Relaxed structures from a DFT study of a neutral Ge atom on Si's site in clean Si(001)-2×1, strained by +1.5% in its plane

They can include metastable forms and reference structures, such as a clean host or a free molecule. Learned potentials proposed many of the starting structures, and made any amorphous part.

A slab (GeH32Si223), relaxed in r2SCAN+rVV10 with the first 64 atoms held:
256
Lattice="15.6054 0 0 0 15.6054 0 0 0 30" pbc="T T F"
H 1.144 1.951 6
H 2.758 1.951 6
H 5.045 1.951 6
H 6.659 1.951 6
H 8.946 1.951 6
H 10.56 1.951 6
H 12.848 1.951 6
H 14.462 1.951 6
H 1.144 5.852 6
H 2.758 5.852 6
H 5.045 5.852 6
H 6.659 5.852 6
H 8.946 5.852 6
H 10.56 5.852 6
H 12.848 5.852 6
H 14.462 5.852 6
H 1.144 9.753 6
H 2.758 9.753 6
H 5.045 9.753 6
H 6.659 9.753 6
H 8.946 9.753 6
H 10.56 9.753 6
H 12.848 9.753 6
H 14.462 9.753 6
H 1.144 13.655 6
H 2.758 13.655 6
H 5.045 13.655 6
H 6.659 13.655 6
H 8.946 13.655 6
H 10.56 13.655 6
H 12.848 13.655 6
H 14.462 13.655 6
Si 0 1.951 6.955
Si 3.901 1.951 6.955
Si 7.803 1.951 6.955
Si 11.704 1.951 6.955
Si 0 5.852 6.955
Si 3.901 5.852 6.955
Si 7.803 5.852 6.955
Si 11.704 5.852 6.955
Si 0 9.753 6.955
Si 3.901 9.753 6.955
Si 7.803 9.753 6.955
Si 11.704 9.753 6.955
Si 0 13.655 6.955
Si 3.901 13.655 6.955
Si 7.803 13.655 6.955
Si 11.704 13.655 6.955
Si 0 0 8.3
Si 3.901 0 8.3
Si 7.803 0 8.3
Si 11.704 0 8.3
Si 0 3.901 8.3
Si 3.901 3.901 8.3
Si 7.803 3.901 8.3
Si 11.704 3.901 8.3
Si 0 7.803 8.3
Si 3.901 7.803 8.3
Si 7.803 7.803 8.3
Si 11.704 7.803 8.3
Si 0 11.704 8.3
Si 3.901 11.704 8.3
Si 7.803 11.704 8.3
Si 11.704 11.704 8.3
Si 1.951 0 9.638
Si 5.852 0 9.646
Si 9.754 0 9.639
Si 13.655 0 9.646
Si 1.95 3.901 9.638
Si 5.852 3.901 9.646
Si 9.753 3.901 9.639
Si 13.655 3.901 9.646
Si 1.951 7.803 9.638
Si 5.852 7.803 9.646
Si 9.754 7.803 9.639
Si 13.655 7.803 9.646
Si 1.95 11.704 9.638
Si 5.852 11.704 9.646
Si 9.753 11.704 9.639
Si 13.655 11.704 9.646
Si 1.951 1.951 10.978
Si 5.852 1.951 10.993
Si 9.753 1.951 10.979
Si 13.655 1.951 10.993
Si 1.951 5.852 10.978
Si 5.852 5.852 10.993
Si 9.753 5.852 10.979
Si 13.655 5.852 10.993
Si 1.951 9.753 10.978
Si 5.852 9.753 10.993
Si 9.753 9.753 10.979
Si 13.655 9.753 10.993
Si 1.951 13.655 10.977
Si 5.852 13.655 10.993
Si 9.753 13.655 10.978
Si 13.655 13.655 10.993
Si 7.811 1.95 12.329
Si 0.009 1.95 12.329
Si 3.892 1.952 12.329
Si 11.695 1.951 12.329
Si 0.009 5.852 12.329
Si 3.892 5.852 12.329
Si 7.811 5.852 12.329
Si 11.695 5.852 12.329
Si 0.009 9.752 12.329
Si 3.893 9.754 12.329
Si 7.811 9.753 12.329
Si 11.696 9.754 12.329
Si 0.01 13.655 12.328
Si 3.891 13.654 12.328
Si 7.811 13.655 12.329
Si 11.695 13.655 12.329
Si 0.01 0 13.673
Si 3.883 0 13.671
Si 7.811 -0.001 13.673
Si 11.687 0 13.672
Si 0.017 3.901 13.672
Si 3.892 3.902 13.674
Si 7.819 3.901 13.672
Si 11.695 3.902 13.674
Si 0.009 7.802 13.674
Si 3.885 7.803 13.672
Si 7.811 7.802 13.674
Si 11.688 7.803 13.672
Si 0.018 11.704 13.671
Si 3.892 11.704 13.673
Si 7.819 11.704 13.672
Si 11.696 11.705 13.673
Si 1.947 0.001 15.045
Si 9.749 0 15.044
Si 13.65 -0.001 14.987
Si 1.954 3.901 15.045
Si 5.858 3.901 14.989
Si 9.757 3.901 15.044
Si 13.661 3.901 14.989
Si 1.947 7.803 15.045
Si 5.846 7.802 14.989
Si 9.749 7.803 15.044
Si 13.649 7.803 14.989
Si 1.955 11.703 15.045
Si 5.857 11.704 14.987
Si 9.757 11.704 15.044
Si 13.663 11.706 14.987
Si 5.844 15.604 14.987
Si 5.848 1.948 16.318
Si 13.656 1.949 16.319
Si 5.852 5.852 16.322
Si 13.655 5.852 16.322
Si 5.851 9.755 16.319
Si 13.658 9.756 16.317
Si 5.851 13.654 16.32
Si 13.656 13.655 16.32
Si 1.95 1.951 16.402
Si 9.753 1.95 16.4
Si 1.951 5.852 16.401
Si 9.753 5.852 16.4
Si 1.951 9.753 16.402
Si 9.754 9.754 16.4
Si 1.951 13.655 16.401
Si 9.753 13.655 16.4
Si 7.756 1.946 17.699
Si 11.747 1.949 17.701
Si 3.943 1.951 17.706
Si 15.562 1.951 17.706
Si 3.943 5.85 17.706
Si 7.762 5.854 17.705
Si 11.745 5.85 17.705
Si 15.563 5.854 17.706
Si 3.944 9.753 17.706
Si 7.759 9.755 17.701
Si 11.751 9.758 17.699
Si 15.564 9.753 17.706
Si 3.943 13.652 17.705
Si 7.76 13.655 17.703
Si 11.747 13.654 17.703
Si 15.564 13.657 17.705
Si 3.986 -0.001 19.045
Si 7.767 -0.001 19.049
Si 11.789 -0.001 19.045
Si 7.708 3.897 19.038
Si 11.739 3.898 19.048
Si 15.517 3.904 19.047
Si 3.99 7.8 19.047
Si 7.767 7.806 19.048
Si 11.798 7.807 19.038
Si 7.718 11.705 19.045
Si 11.74 11.705 19.049
Si 15.52 11.705 19.045
Si 15.571 0.001 19.052
Si 3.935 3.901 19.054
Si 15.572 7.803 19.054
Si 3.935 11.703 19.052
Si 9.711 3.862 20.24
Si 9.795 7.841 20.24
Si 1.986 0 20.264
Si 1.913 3.901 20.264
Si 1.988 7.803 20.264
Si 1.915 11.704 20.264
Si 9.72 11.71 20.261
Si 9.787 15.599 20.261
Si 5.88 -0.001 20.514
Si 13.682 0.002 20.515
Si 5.823 3.901 20.519
Si 13.623 3.903 20.519
Si 5.884 7.8 20.519
Si 13.684 7.803 20.519
Si 5.824 11.702 20.515
Si 13.626 11.705 20.514
Si 9.75 1.936 21.577
Si 1.95 1.951 21.578
Si 1.951 5.852 21.577
Ge 9.753 5.852 21.568
Si 1.951 9.753 21.578
Si 9.756 9.767 21.577
Si 1.951 13.655 21.578
Si 9.753 13.655 21.578
Si 5.852 1.948 21.908
Si 13.653 1.952 21.908
Si 5.85 5.851 21.918
Si 13.657 5.853 21.918
Si 5.854 9.752 21.908
Si 13.654 9.756 21.908
Si 5.853 13.653 21.907
Si 13.654 13.656 21.907
Si 3.778 1.848 23.118
Si 11.577 1.861 23.114
Si 7.925 2.047 23.12
Si 0.122 2.053 23.119
Si 0.127 5.748 23.119
Si 3.774 5.955 23.119
Si 3.78 9.651 23.119
Si 11.582 9.656 23.12
Si 7.93 9.843 23.114
Si 0.123 9.856 23.118
Si 7.926 13.545 23.119
Si 0.122 13.552 23.117
Si 3.779 13.757 23.117
Si 11.581 13.765 23.119
Si 7.9 5.74 23.169
Si 11.607 5.964 23.169
Si 1.001 -0.001 23.845
Si 2.899 3.901 23.846
Si 1.003 7.803 23.846
Si 2.9 11.704 23.844
Si 10.704 11.71 23.845
Si 8.802 15.599 23.845
Si 10.708 3.915 23.867
Si 8.799 7.789 23.867
Si 3.226 0 24.531
Si 11.028 0.009 24.53
Si 0.675 3.9 24.534
Si 3.226 7.804 24.533
Si 0.676 11.704 24.531
Si 8.479 11.695 24.531
Si 8.476 3.883 24.554
Si 11.031 7.821 24.553

A slab (GeH32Si223), relaxed in r2SCAN+rVV10 with the first 64 atoms held:
256
Lattice="15.6054 0 0 0 15.6054 0 0 0 30" pbc="T T F"
H 1.144 1.951 6
H 2.758 1.951 6
H 5.045 1.951 6
H 6.659 1.951 6
H 8.946 1.951 6
H 10.56 1.951 6
H 12.848 1.951 6
H 14.462 1.951 6
H 1.144 5.852 6
H 2.758 5.852 6
H 5.045 5.852 6
H 6.659 5.852 6
H 8.946 5.852 6
H 10.56 5.852 6
H 12.848 5.852 6
H 14.462 5.852 6
H 1.144 9.753 6
H 2.758 9.753 6
H 5.045 9.753 6
H 6.659 9.753 6
H 8.946 9.753 6
H 10.56 9.753 6
H 12.848 9.753 6
H 14.462 9.753 6
H 1.144 13.655 6
H 2.758 13.655 6
H 5.045 13.655 6
H 6.659 13.655 6
H 8.946 13.655 6
H 10.56 13.655 6
H 12.848 13.655 6
H 14.462 13.655 6
Si 0 1.951 6.955
Si 3.901 1.951 6.955
Si 7.803 1.951 6.955
Si 11.704 1.951 6.955
Si 0 5.852 6.955
Si 3.901 5.852 6.955
Si 7.803 5.852 6.955
Si 11.704 5.852 6.955
Si 0 9.753 6.955
Si 3.901 9.753 6.955
Si 7.803 9.753 6.955
Si 11.704 9.753 6.955
Si 0 13.655 6.955
Si 3.901 13.655 6.955
Si 7.803 13.655 6.955
Si 11.704 13.655 6.955
Si 0 0 8.3
Si 3.901 0 8.3
Si 7.803 0 8.3
Si 11.704 0 8.3
Si 0 3.901 8.3
Si 3.901 3.901 8.3
Si 7.803 3.901 8.3
Si 11.704 3.901 8.3
Si 0 7.803 8.3
Si 3.901 7.803 8.3
Si 7.803 7.803 8.3
Si 11.704 7.803 8.3
Si 0 11.704 8.3
Si 3.901 11.704 8.3
Si 7.803 11.704 8.3
Si 11.704 11.704 8.3
Si 1.95 0 9.638
Si 5.852 0 9.646
Si 9.753 0 9.639
Si 13.655 0 9.646
Si 1.951 3.901 9.638
Si 5.852 3.901 9.646
Si 9.754 3.901 9.639
Si 13.655 3.901 9.646
Si 1.95 7.803 9.638
Si 5.852 7.803 9.646
Si 9.753 7.803 9.639
Si 13.655 7.803 9.646
Si 1.951 11.704 9.638
Si 5.852 11.704 9.646
Si 9.754 11.704 9.639
Si 13.655 11.704 9.646
Si 1.951 1.951 10.978
Si 5.852 1.951 10.993
Si 9.753 1.951 10.979
Si 13.655 1.951 10.993
Si 1.951 5.852 10.978
Si 5.852 5.852 10.993
Si 9.753 5.852 10.979
Si 13.655 5.852 10.993
Si 1.951 9.753 10.978
Si 5.852 9.753 10.993
Si 9.753 9.753 10.979
Si 13.655 9.753 10.993
Si 1.951 13.655 10.977
Si 5.852 13.655 10.993
Si 9.753 13.655 10.978
Si 13.655 13.655 10.993
Si 0.009 1.951 12.329
Si 3.892 1.951 12.329
Si 7.811 1.951 12.329
Si 11.696 1.95 12.329
Si 0.009 5.851 12.329
Si 3.892 5.853 12.329
Si 7.811 5.851 12.329
Si 11.695 5.853 12.329
Si 0.009 9.753 12.329
Si 3.892 9.753 12.329
Si 7.811 9.753 12.329
Si 11.695 9.753 12.329
Si 0.01 13.654 12.328
Si 3.892 13.656 12.328
Si 7.811 13.654 12.329
Si 11.695 13.655 12.329
Si 0.018 -0.001 13.671
Si 3.892 0 13.673
Si 7.819 0 13.672
Si 11.696 0 13.673
Si 0.009 3.901 13.674
Si 3.885 3.902 13.672
Si 7.811 3.901 13.674
Si 11.688 3.902 13.672
Si 0.017 7.802 13.672
Si 3.892 7.803 13.674
Si 7.819 7.802 13.672
Si 11.695 7.803 13.674
Si 0.01 11.704 13.673
Si 3.883 11.705 13.671
Si 7.811 11.704 13.673
Si 11.688 11.704 13.672
Si 1.955 0 15.045
Si 5.857 -0.001 14.987
Si 9.758 0 15.044
Si 1.947 3.902 15.045
Si 5.846 3.902 14.989
Si 9.75 3.901 15.044
Si 13.649 3.901 14.989
Si 1.954 7.802 15.045
Si 5.858 7.803 14.989
Si 9.757 7.803 15.044
Si 13.661 7.802 14.989
Si 1.947 11.704 15.045
Si 5.844 11.706 14.986
Si 9.749 11.704 15.044
Si 13.65 11.704 14.987
Si 13.663 15.603 14.987
Si 5.851 1.949 16.319
Si 13.658 1.948 16.317
Si 5.852 5.852 16.322
Si 13.654 5.852 16.322
Si 5.848 9.756 16.317
Si 13.656 9.755 16.319
Si 5.851 13.655 16.32
Si 13.656 13.654 16.32
Si 1.951 1.951 16.402
Si 9.754 1.95 16.4
Si 1.951 5.852 16.401
Si 9.753 5.852 16.4
Si 1.95 9.753 16.402
Si 9.753 9.754 16.4
Si 1.951 13.655 16.4
Si 9.753 13.655 16.4
Si 7.759 1.95 17.701
Si 11.751 1.945 17.699
Si 3.944 1.95 17.706
Si 15.564 1.952 17.706
Si 3.943 5.854 17.706
Si 7.762 5.851 17.705
Si 11.745 5.853 17.705
Si 15.563 5.85 17.706
Si 3.943 9.752 17.705
Si 7.756 9.759 17.699
Si 11.748 9.754 17.701
Si 15.562 9.754 17.706
Si 3.943 13.656 17.705
Si 7.76 13.655 17.703
Si 11.747 13.654 17.703
Si 15.564 13.653 17.705
Si 7.718 0 19.044
Si 15.52 0 19.045
Si 3.99 3.903 19.047
Si 7.767 3.898 19.048
Si 11.798 3.896 19.038
Si 7.709 7.808 19.038
Si 11.739 7.806 19.048
Si 15.517 7.801 19.047
Si 3.986 11.704 19.045
Si 7.767 11.706 19.049
Si 11.789 11.704 19.045
Si 11.74 15.604 19.049
Si 3.935 0.001 19.052
Si 15.572 3.901 19.054
Si 3.935 7.803 19.054
Si 15.571 11.703 19.052
Si 9.795 3.862 20.24
Si 9.711 7.841 20.24
Si 1.915 0 20.264
Si 1.988 3.901 20.264
Si 1.913 7.803 20.264
Si 1.986 11.704 20.264
Si 9.787 11.71 20.261
Si 9.72 15.599 20.261
Si 5.824 0.001 20.515
Si 5.884 3.904 20.519
Si 13.684 3.902 20.52
Si 5.823 7.803 20.519
Si 13.623 7.8 20.52
Si 5.88 11.706 20.514
Si 13.683 11.703 20.515
Si 13.626 15.604 20.514
Si 9.756 1.937 21.577
Si 1.952 1.951 21.579
Si 1.95 5.852 21.577
Ge 9.753 5.852 21.568
Si 1.95 9.753 21.579
Si 9.75 9.767 21.578
Si 1.951 13.655 21.577
Si 9.753 13.655 21.578
Si 13.655 1.948 21.908
Si 5.854 1.952 21.908
Si 5.85 5.853 21.918
Si 13.656 5.851 21.918
Si 5.852 9.756 21.908
Si 13.653 9.752 21.908
Si 5.853 13.656 21.907
Si 13.654 13.653 21.907
Si 0.123 1.846 23.119
Si 7.93 1.86 23.114
Si 11.582 2.049 23.12
Si 3.78 2.055 23.119
Si 3.774 5.75 23.118
Si 0.127 5.954 23.119
Si 0.121 9.649 23.119
Si 7.924 9.655 23.12
Si 11.577 9.844 23.114
Si 3.778 9.858 23.119
Si 11.581 13.546 23.118
Si 3.779 13.553 23.117
Si 0.123 13.756 23.117
Si 7.926 13.763 23.118
Si 11.606 5.741 23.169
Si 7.9 5.963 23.169
Si 2.9 0.001 23.845
Si 1.002 3.899 23.847
Si 2.899 7.805 23.846
Si 1.001 11.703 23.845
Si 8.802 11.708 23.845
Si 10.704 15.601 23.846
Si 8.798 3.914 23.868
Si 10.708 7.791 23.867
Si 8.478 0.008 24.53
Si 3.226 3.902 24.533
Si 0.675 7.802 24.534
Si 3.225 11.706 24.531
Si 11.027 11.696 24.53
Si 0.676 15.604 24.532
Si 11.03 3.884 24.553
Si 8.476 7.82 24.554

A slab (GeH32Si223), relaxed in r2SCAN+rVV10 with the first 64 atoms held:
256
Lattice="15.6054 0 0 0 15.6054 0 0 0 30" pbc="T T F"
H 1.144 1.951 6
H 2.758 1.951 6
H 5.045 1.951 6
H 6.659 1.951 6
H 8.946 1.951 6
H 10.56 1.951 6
H 12.848 1.951 6
H 14.462 1.951 6
H 1.144 5.852 6
H 2.758 5.852 6
H 5.045 5.852 6
H 6.659 5.852 6
H 8.946 5.852 6
H 10.56 5.852 6
H 12.848 5.852 6
H 14.462 5.852 6
H 1.144 9.753 6
H 2.758 9.753 6
H 5.045 9.753 6
H 6.659 9.753 6
H 8.946 9.753 6
H 10.56 9.753 6
H 12.848 9.753 6
H 14.462 9.753 6
H 1.144 13.655 6
H 2.758 13.655 6
H 5.045 13.655 6
H 6.659 13.655 6
H 8.946 13.655 6
H 10.56 13.655 6
H 12.848 13.655 6
H 14.462 13.655 6
Si 0 1.951 6.955
Si 3.901 1.951 6.955
Si 7.803 1.951 6.955
Si 11.704 1.951 6.955
Si 0 5.852 6.955
Si 3.901 5.852 6.955
Si 7.803 5.852 6.955
Si 11.704 5.852 6.955
Si 0 9.753 6.955
Si 3.901 9.753 6.955
Si 7.803 9.753 6.955
Si 11.704 9.753 6.955
Si 0 13.655 6.955
Si 3.901 13.655 6.955
Si 7.803 13.655 6.955
Si 11.704 13.655 6.955
Si 0 0 8.3
Si 3.901 0 8.3
Si 7.803 0 8.3
Si 11.704 0 8.3
Si 0 3.901 8.3
Si 3.901 3.901 8.3
Si 7.803 3.901 8.3
Si 11.704 3.901 8.3
Si 0 7.803 8.3
Si 3.901 7.803 8.3
Si 7.803 7.803 8.3
Si 11.704 7.803 8.3
Si 0 11.704 8.3
Si 3.901 11.704 8.3
Si 7.803 11.704 8.3
Si 11.704 11.704 8.3
Si 1.951 0 9.639
Si 5.852 0 9.646
Si 9.754 0 9.639
Si 13.655 0 9.645
Si 1.95 3.901 9.639
Si 5.852 3.901 9.646
Si 9.753 3.901 9.639
Si 13.655 3.901 9.646
Si 1.951 7.803 9.639
Si 5.852 7.803 9.646
Si 9.754 7.803 9.639
Si 13.655 7.803 9.646
Si 1.95 11.704 9.639
Si 5.852 11.704 9.647
Si 9.753 11.704 9.639
Si 13.655 11.704 9.646
Si 13.655 1.95 10.992
Si 1.951 1.951 10.979
Si 5.852 1.95 10.993
Si 9.753 1.95 10.979
Si 1.951 5.852 10.979
Si 5.852 5.852 10.993
Si 9.753 5.852 10.979
Si 13.655 5.852 10.993
Si 1.951 9.753 10.979
Si 5.852 9.753 10.993
Si 9.753 9.753 10.979
Si 13.655 9.753 10.993
Si 1.951 13.655 10.979
Si 5.852 13.655 10.993
Si 9.753 13.655 10.979
Si 13.655 13.655 10.992
Si 0.008 1.949 12.328
Si 7.811 1.95 12.329
Si 3.893 1.951 12.329
Si 11.696 1.95 12.328
Si 0.008 5.852 12.329
Si 3.893 5.852 12.329
Si 7.811 5.852 12.329
Si 11.696 5.852 12.329
Si 0.008 9.753 12.329
Si 3.893 9.754 12.329
Si 7.811 9.753 12.329
Si 11.696 9.754 12.329
Si 0.008 13.656 12.328
Si 3.893 13.655 12.329
Si 7.811 13.655 12.329
Si 11.696 13.655 12.328
Si 0.009 0 13.674
Si 3.885 0 13.673
Si 7.811 0 13.675
Si 11.687 0 13.673
Si 0.015 3.9 13.671
Si 3.893 3.901 13.674
Si 7.819 3.901 13.672
Si 11.697 3.9 13.672
Si 0.008 7.802 13.674
Si 3.885 7.803 13.672
Si 7.811 7.802 13.674
Si 11.688 7.803 13.672
Si 0.015 11.705 13.671
Si 3.893 11.705 13.674
Si 7.819 11.704 13.672
Si 11.697 11.705 13.672
Si 1.947 0 15.045
Si 5.846 0 14.99
Si 9.749 0 15.045
Si 13.649 0 14.99
Si 1.953 3.899 15.042
Si 5.858 3.901 14.99
Si 9.759 3.899 15.042
Si 13.661 3.901 14.989
Si 1.946 7.803 15.044
Si 5.846 7.803 14.989
Si 9.75 7.803 15.044
Si 13.649 7.803 14.99
Si 1.953 11.706 15.042
Si 5.858 11.704 14.99
Si 9.759 11.706 15.042
Si 13.661 11.704 14.989
Si 5.852 1.951 16.323
Si 13.655 1.951 16.322
Si 5.852 5.852 16.321
Si 13.655 5.852 16.322
Si 5.852 9.753 16.322
Si 13.655 9.754 16.322
Si 5.852 13.654 16.322
Si 13.655 13.655 16.322
Si 1.951 1.951 16.4
Si 9.753 1.951 16.401
Si 1.948 5.849 16.397
Si 9.756 5.849 16.396
Si 1.948 9.756 16.396
Si 9.756 9.756 16.396
Si 1.951 13.655 16.401
Si 9.753 13.654 16.401
Si 3.943 1.952 17.706
Si 7.761 1.95 17.706
Si 11.745 1.951 17.705
Si 15.564 1.95 17.705
Si 3.939 5.847 17.7
Si 7.765 5.849 17.699
Si 11.746 5.851 17.705
Si 15.564 5.853 17.705
Si 3.939 9.758 17.7
Si 7.765 9.757 17.7
Si 11.746 9.754 17.705
Si 15.564 9.753 17.705
Si 3.943 13.653 17.706
Si 7.761 13.656 17.706
Si 11.745 13.653 17.705
Si 15.564 13.656 17.705
Si 3.987 0 19.047
Si 11.789 0 19.045
Si 7.717 3.902 19.047
Si 15.52 3.902 19.045
Si 3.961 7.802 19.026
Si 7.798 7.803 19.031
Si 11.793 7.802 19.047
Si 7.717 11.704 19.047
Si 15.52 11.704 19.045
Si 7.769 0 19.053
Si 15.573 0 19.051
Si 3.934 3.901 19.054
Si 11.737 3.901 19.052
Si 15.569 7.803 19.052
Si 3.934 11.704 19.054
Si 11.737 11.704 19.052
Si 1.987 0 20.265
Si 9.789 0 20.265
Si 1.914 3.901 20.265
Si 9.717 3.901 20.266
Si 1.98 7.803 20.266
Si 9.796 7.802 20.267
Si 1.914 11.704 20.265
Si 9.718 11.704 20.266
Si 5.881 0 20.517
Si 13.684 0 20.512
Si 5.822 3.894 20.519
Si 13.625 3.901 20.514
Ge 5.884 7.803 20.522
Si 13.684 7.803 20.515
Si 5.823 11.71 20.518
Si 13.625 11.704 20.514
Si 1.95 1.95 21.579
Si 9.753 1.95 21.58
Si 1.953 5.851 21.581
Si 9.751 5.85 21.582
Si 1.953 9.754 21.581
Si 9.752 9.755 21.581
Si 1.95 13.655 21.58
Si 9.753 13.655 21.58
Si 5.852 1.947 21.91
Si 13.654 1.95 21.905
Si 5.852 5.822 21.935
Si 13.655 5.852 21.907
Si 5.852 9.784 21.935
Si 13.656 9.753 21.907
Si 5.852 13.658 21.911
Si 13.655 13.656 21.905
Si 3.776 1.848 23.121
Si 11.582 1.847 23.117
Si 0.121 2.052 23.118
Si 7.927 2.053 23.122
Si 0.123 5.747 23.12
Si 7.931 5.739 23.132
Si 3.775 5.949 23.13
Si 11.582 5.954 23.119
Si 3.775 9.658 23.13
Si 11.582 9.653 23.119
Si 0.123 9.857 23.12
Si 7.931 9.864 23.131
Si 0.121 13.551 23.118
Si 7.927 13.551 23.122
Si 3.776 13.758 23.122
Si 11.583 13.76 23.118
Si 1.001 -0.001 23.845
Si 8.807 -0.001 23.846
Si 10.706 3.899 23.847
Si 1.001 7.802 23.848
Si 8.802 7.802 23.848
Si 10.707 11.708 23.849
Si 2.89 3.898 23.854
Si 2.89 11.709 23.854
Si 3.224 0.001 24.537
Si 11.032 0.001 24.535
Si 0.665 3.898 24.539
Si 8.485 3.894 24.546
Si 3.225 7.803 24.539
Si 11.027 7.803 24.53
Si 0.665 11.706 24.54
Si 8.486 11.71 24.545
